Relaxed point defects in HgBiAs (P3m1)

Each is one defect in a periodic cell, named by the atoms that it adds and removes. Nearby atoms may have rearranged, and its site needn't be the most stable one. Unless it was free, the lattice is the bulk crystal's, which may come from another functional.

One interstitial H atom (As12Bi12HHg12), relaxed in r2SCAN+rVV10 with the lattice free:
37
Lattice="8.2462 0 0 0 -0.0142 -16.7522 12.3692 7.1752 -16.7455" pbc="T T T"
Hg 12.348 7.14 -27.962
Hg 16.488 7.14 -27.962
Bi 14.418 6.071 -25.725
Bi 18.541 6.14 -25.644
As 12.361 4.855 -24.19
As 16.475 4.855 -24.19
Hg 10.295 3.671 -22.367
Hg 14.418 3.672 -22.344
Bi 8.232 2.409 -20.195
Bi 12.358 2.409 -20.195
Bi 14.418 5.996 -20.178
Bi 18.541 5.97 -20.164
As 10.295 1.219 -18.657
As 6.172 1.271 -18.618
As 12.36 4.796 -18.648
As 16.476 4.796 -18.648
Hg 6.172 3.431 -16.877
Hg 10.295 3.555 -16.805
Hg 12.384 7.166 -16.814
Hg 16.452 7.166 -16.814
Bi 14.418 5.603 -14.828
Bi 4.085 2.307 -14.584
Bi 8.258 2.307 -14.584
Bi 10.295 5.961 -14.634
As 2.049 1.023 -13.11
As 6.172 1.128 -13.062
As 8.228 4.727 -13.118
As 12.362 4.727 -13.118
H 10.295 2.213 -12.064
Hg 14.418 3.636 -11.225
Hg 10.295 4.02 -11.079
Bi 8.244 2.494 -9.008
Bi 12.346 2.494 -9.008
As 10.295 1.296 -7.457
As 6.172 1.402 -7.42
Hg 4.132 0.053 -5.621
Hg 8.212 0.053 -5.621

One interstitial He atom (As24Bi24HeHg24), relaxed in r2SCAN+rVV10 with the lattice free:
73
Lattice="0 0 11.2928 12.3407 7.1249 0 -12.3407 7.1249 0" pbc="T T T"
Hg -6.172 3.568 0.017
Hg -2.048 3.557 0.006
Hg -4.119 7.123 0.017
Hg 0.006 7.118 0.017
Hg 4.111 7.118 0.017
Hg 8.236 7.123 0.017
Hg -6.176 10.682 0.006
Hg -2.052 10.693 0.017
Hg 2.058 10.694 0.006
He -10.282 8.311 0.805
Bi -4.115 2.376 2.244
Bi -2.059 5.937 2.244
Bi 6.175 5.937 2.243
Bi -4.109 9.501 2.244
Bi 0.002 9.495 2.243
Bi 4.114 9.495 2.243
Bi -0.036 2.395 2.286
Bi -6.159 5.931 2.29
Bi 2.058 5.947 2.29
Bi -8.188 9.52 2.286
Bi 2.058 13.018 2.286
Bi -2.065 13.056 2.29
As -2.067 1.201 3.808
As -4.101 4.743 3.806
As -0.017 4.751 3.808
As 4.134 4.751 3.808
As -10.282 8.311 3.801
As -6.157 8.326 3.808
As -2.055 8.311 3.792
As 2.058 8.324 3.806
As 6.172 8.311 3.792
As -4.123 11.867 3.806
As 0.009 11.856 3.808
As 4.108 11.856 3.808
Hg 2.058 3.563 5.643
Hg -8.224 7.123 5.643
Hg 0 14.248 5.643
Hg -2.099 3.586 5.673
Hg -4.096 7.122 5.666
Hg -0.005 7.138 5.666
Hg 4.121 7.138 5.666
Hg 8.213 7.122 5.666
Hg 2.058 10.636 5.673
Hg -6.125 10.711 5.673
Hg -2.065 10.673 5.666
Hg 6.181 10.673 5.666
Bi -4.126 2.381 7.892
Bi -0.002 2.376 7.86
Bi -6.166 5.935 7.877
Bi -2.068 5.945 7.892
Bi 2.058 5.939 7.877
Bi 6.185 5.945 7.892
Bi -8.222 9.501 7.86
Bi -4.098 9.506 7.892
Bi 0.001 9.484 7.892
Bi 4.116 9.484 7.892
Bi -2.058 13.06 7.877
Bi 2.058 13.057 7.86
As -10.282 8.311 9.34
As -2.057 1.203 9.406
As -0.014 4.743 9.406
As 4.13 4.743 9.406
As -4.124 4.755 9.437
As -6.167 8.327 9.406
As 2.058 8.298 9.437
As -4.101 11.88 9.437
As 0.015 11.864 9.406
As 4.102 11.864 9.406
As -2.055 8.311 9.455
As 6.172 8.311 9.455
Hg 2.058 3.767 11.282
Hg -8.048 7.021 11.282
Hg -0.176 14.146 11.282

One interstitial O atom (As24Bi24Hg24O), relaxed in r2SCAN+rVV10 with the lattice free:
73
Lattice="0 0 11.2325 12.3668 7.14 0 -12.3668 7.14 0" pbc="T T T"
Hg -4.096 7.172 0.018
Hg -0.028 7.17 0.018
Hg 4.149 7.17 0.018
Hg 8.218 7.172 0.018
Hg -2.06 10.694 0.018
Hg 6.182 10.694 0.018
Bi -0.183 2.501 2.025
Bi 4.305 2.501 2.025
Bi 2.061 12.894 2.025
Bi -6.179 5.962 2.208
Bi 2.061 5.971 2.208
Bi 10.3 5.962 2.208
Bi -2.066 5.985 2.275
Bi 6.187 5.985 2.275
Bi -4.104 9.529 2.275
Bi -0.015 9.522 2.275
Bi 4.137 9.522 2.275
Bi 8.225 9.529 2.275
As 2.061 1.205 3.097
As -1.994 1.205 3.749
As 0.034 4.717 3.749
As 4.088 4.717 3.749
As -8.278 4.834 3.749
As -6.251 8.345 3.749
As 0.033 11.974 3.749
As -4.15 4.791 3.793
As 8.271 4.791 3.793
As -2.062 8.345 3.842
As 2.061 8.314 3.793
As 6.183 8.345 3.842
O 2.061 1.205 4.829
Hg -6.214 3.612 5.627
Hg -2.07 3.59 5.61
Hg 2.061 3.647 5.648
Hg 6.192 3.59 5.61
Hg -8.191 7.124 5.648
Hg 0.008 7.115 5.627
Hg 4.114 7.115 5.627
Hg 12.313 7.124 5.648
Hg -4.162 7.168 5.627
Hg 8.283 7.168 5.627
Hg 2.061 10.715 5.61
Hg -2.031 10.752 5.627
Bi -4.131 2.406 7.829
Bi -0.006 2.399 7.832
Bi 4.128 2.399 7.832
Bi 2.061 5.945 7.848
Bi -10.306 5.958 7.832
Bi -6.201 5.975 7.848
Bi -2.075 5.967 7.829
Bi 6.196 5.967 7.829
Bi 10.323 5.975 7.848
Bi -4.115 9.546 7.829
Bi 0.005 9.523 7.829
Bi 4.116 9.523 7.829
As 2.061 1.205 9.347
As -2.077 1.231 9.374
As -4.144 4.787 9.377
As -0.03 4.775 9.374
As 4.152 4.775 9.374
As 8.265 4.787 9.377
As -2.061 8.345 9.374
As 2.061 8.321 9.377
As 6.183 8.345 9.374
As -6.169 8.371 9.374
As 0.015 11.889 9.374
As 4.107 11.889 9.374
Hg 2.061 3.619 11.193
Hg -2.235 3.685 11.198
Hg 6.357 3.685 11.198
Hg -8.216 7.138 11.193
Hg 12.337 7.138 11.193
Hg 2.061 10.525 11.198

One interstitial F atom (As24Bi24FHg24), relaxed in r2SCAN+rVV10 with the lattice free:
73
Lattice="0 0.0001 11.3233 12.3252 7.116 -0.0001 -12.3252 7.116 0" pbc="T T T"
Hg -1.962 3.498 0.023
Hg -6.164 3.573 0.006
Hg -4.128 7.099 0.006
Hg 0.02 7.095 0.006
Hg 4.092 7.095 0.006
Hg 8.239 7.099 0.006
Hg -6.252 10.614 0.023
Hg -2.05 10.689 0.006
Hg 2.056 10.771 0.023
F -10.27 8.294 0.959
Bi -4.088 2.372 2.228
Bi -2.05 5.902 2.228
Bi 6.161 5.902 2.228
Bi -4.126 9.488 2.228
Bi 0.018 9.493 2.228
Bi 4.094 9.493 2.228
Bi 0.067 2.326 2.342
Bi -6.174 5.93 2.28
Bi 2.056 5.908 2.28
Bi -10.27 5.999 2.342
Bi -8.281 9.442 2.342
Bi -2.04 13.046 2.28
As -2.053 8.294 3.737
As 6.164 8.294 3.737
As -4.103 4.734 3.788
As -0.021 4.744 3.815
As 4.132 4.744 3.815
As -6.143 8.31 3.815
As 2.056 8.298 3.788
As 10.255 8.31 3.815
As 0.006 11.829 3.815
As 4.106 11.829 3.815
As -4.11 11.85 3.788
As -10.27 8.294 4.026
Hg -2.112 3.585 5.671
Hg 2.056 3.631 5.679
Hg -8.146 7.068 5.679
Hg -4.078 7.12 5.661
Hg -0.023 7.128 5.661
Hg 4.134 7.128 5.661
Hg 8.189 7.12 5.661
Hg -2.058 10.635 5.661
Hg 2.056 10.598 5.671
Hg 6.169 10.635 5.661
Hg -6.102 10.701 5.671
Hg -0.068 14.184 5.679
Bi -0.002 2.367 7.839
Bi -8.212 9.482 7.839
Bi 2.056 13.034 7.839
Bi -6.131 5.905 7.909
Bi -2.063 5.931 7.912
Bi 6.174 5.931 7.912
Bi 2.056 5.957 7.909
Bi -4.094 9.485 7.912
Bi -0.001 9.467 7.912
Bi 4.112 9.467 7.912
Bi 8.206 9.485 7.912
Bi -2.083 13.021 7.909
As -10.27 8.294 9.317
As -2.04 1.189 9.41
As -0.002 4.72 9.41
As 4.113 4.72 9.409
As -6.173 8.305 9.409
As 0.017 11.858 9.409
As 4.094 11.858 9.409
As -4.091 4.727 9.478
As -2.053 8.294 9.471
As 2.056 8.312 9.478
As 6.164 8.294 9.471
As -4.122 11.843 9.478
Hg 2.056 3.703 11.304
Hg -8.083 7.032 11.304
Hg -0.13 14.148 11.304

One interstitial B atom (As24BBi24Hg24), relaxed in r2SCAN+rVV10 with the lattice free:
73
Lattice="0 0 11.3446 12.2934 7.0976 -0.0001 -12.2934 7.0976 0" pbc="T T T"
Bi 0.091 2.318 2.068
Bi 4.003 2.318 2.068
Bi -10.247 6.027 2.068
Bi -4.059 2.362 2.25
Bi -6.104 5.894 2.202
Bi -2.023 5.889 2.25
Bi 6.116 5.889 2.25
Bi 10.197 5.894 2.202
Bi 2.047 5.972 2.202
Bi -4.141 9.46 2.25
Bi 0.01 9.509 2.25
Bi 4.083 9.509 2.25
B 2.047 1.188 2.945
As -1.945 1.171 3.704
As 0.066 4.654 3.704
As 4.027 4.654 3.704
As -8.236 4.838 3.704
As -6.255 8.268 3.704
As 0.036 11.935 3.704
As -4.09 4.731 3.808
As 8.184 4.731 3.808
As -2.051 8.286 3.796
As 2.047 8.297 3.808
As 6.144 8.286 3.796
As 2.047 1.188 4.901
Hg -1.986 3.516 5.617
Hg 6.079 3.516 5.617
Hg -4.127 7.137 5.626
Hg -0.018 7.062 5.626
Hg 4.112 7.062 5.626
Hg 8.221 7.137 5.626
Hg -2.008 10.658 5.626
Hg 2.047 10.727 5.617
Hg 6.101 10.658 5.626
Hg 2.047 3.759 5.723
Hg -8.02 7 5.723
Hg 12.114 7 5.723
Bi -4.1 2.402 7.873
Bi -6.163 5.928 7.874
Bi -2.078 5.905 7.873
Bi 2.047 5.904 7.874
Bi 6.171 5.905 7.873
Bi 10.256 5.928 7.874
Bi -4.1 9.499 7.873
Bi 0.024 9.453 7.873
Bi 4.069 9.453 7.873
Bi -0.015 2.379 7.961
Bi 4.108 2.379 7.961
Bi 2.047 13.003 7.961
As -0.029 4.77 9.438
As 4.122 4.77 9.438
As -6.107 8.293 9.438
As -2.051 8.286 9.386
As 6.144 8.286 9.386
As 10.2 8.293 9.438
As -0.017 11.795 9.438
As 4.111 11.795 9.438
As 2.047 1.188 9.485
As -4.067 4.718 9.494
As 8.16 4.718 9.494
As 2.047 8.324 9.494
Hg -2.133 3.601 11.318
Hg 6.226 3.601 11.318
Hg 2.047 3.659 11.256
Hg -8.107 7.05 11.256
Hg -4.041 7.11 11.328
Hg 8.134 7.11 11.328
Hg 12.2 7.05 11.256
Hg -0.037 7.151 11.328
Hg 4.131 7.151 11.328
Hg -2.075 10.597 11.328
Hg 2.047 10.558 11.318
Hg 6.168 10.597 11.328
